Relaxed crystal structures

Mn3N2 (I4/mmm), relaxed in PBE:
{"group": "I4/mmm", "cell": {"a": 2.875, "c": 11.837}, "sites": [["Mn", "2a", 0, 0, 0], ["Mn", "4e", 0, 0, 0.3392], ["N", "4e", 0, 0, 0.1618]]}

ZnMn2N2 (I4/mmm), relaxed in r2SCAN:
{"group": "I4/mmm", "cell": {"a": 2.942, "c": 12.528}, "sites": [["Zn", "2a", 0, 0, 0], ["Mn", "4e", 0, 0, 0.339], ["N", "4e", 0, 0, 0.1577]]}
